Relaxed surfaces of AlTi2B6 (P6/mmm)

Miller indices refer to the conventional cell with roughly a = 3.0 Å, c = 9.7 Å. A slab's termination, or an adsorbate's site, needn't be the most stable one. Unless it was free, the lattice is the bulk crystal's, which may come from another functional.

A (0001) slab with Al beyond the crystal's formula (2 Al, 6 B and 2 Ti atoms), relaxed in r2SCAN:
10
Lattice="3.0041 0 0 -1.502 2.6016 0 0 0 24.5017" pbc="T T F"
Al 0 0 7.319
B 1.502 0.867 8.993
B 0 1.734 8.993
Ti 0 0 10.658
B 1.502 0.867 12.251
B 0 1.734 12.251
Ti 0 0 13.844
B 1.502 0.867 15.509
B 0 1.734 15.509
Al 0 0 17.183

A (0001) slab (4 Al, 24 B and 8 Ti atoms), relaxed in r2SCAN:
36
Lattice="3.0041 0 0 0 5.2032 0 0 0 34.3035" pbc="T T F"
Al 0 0 7.539
B 0 1.732 9.006
B 0 3.471 9.006
B 1.502 0.874 9.063
B 1.502 4.33 9.063
Ti 1.502 2.602 10.6
Ti 0 0 10.658
B 1.502 0.869 12.247
B 0 1.736 12.246
B 0 3.467 12.246
B 1.502 4.334 12.247
Ti 0 0 13.845
Ti 1.502 2.602 13.841
B 1.502 0.867 15.529
B 0 1.734 15.53
B 0 3.469 15.53
B 1.502 4.336 15.529
Al 0 0 17.152
Al 1.502 2.602 17.152
B 1.502 0.867 18.774
B 0 1.734 18.774
B 0 3.469 18.774
B 1.502 4.336 18.774
Ti 0 0 20.459
Ti 1.502 2.602 20.462
B 1.502 0.869 22.056
B 0 1.736 22.058
B 0 3.467 22.058
B 1.502 4.334 22.056
Ti 0 0 23.646
Ti 1.502 2.602 23.703
B 1.502 0.874 25.241
B 1.502 4.33 25.241
B 0 1.732 25.297
B 0 3.471 25.297
Al 0 0 26.765

A (0001) slab with AlB4 beyond the crystal's formula (2 Al, 10 B and 2 Ti atoms), relaxed in r2SCAN:
14
Lattice="3.0041 0 0 -1.502 2.6016 0 0 0 27.7457" pbc="T T F"
B 1.502 0.867 7.417
B 0 1.734 7.417
Al 0 0 8.883
B 1.502 0.867 10.611
B 0 1.734 10.611
Ti 0 0 12.273
B 1.502 0.867 13.873
B 0 1.734 13.873
Ti 0 0 15.472
B 1.502 0.867 17.134
B 0 1.734 17.134
Al 0 0 18.863
B 1.502 0.867 20.329
B 0 1.734 20.329
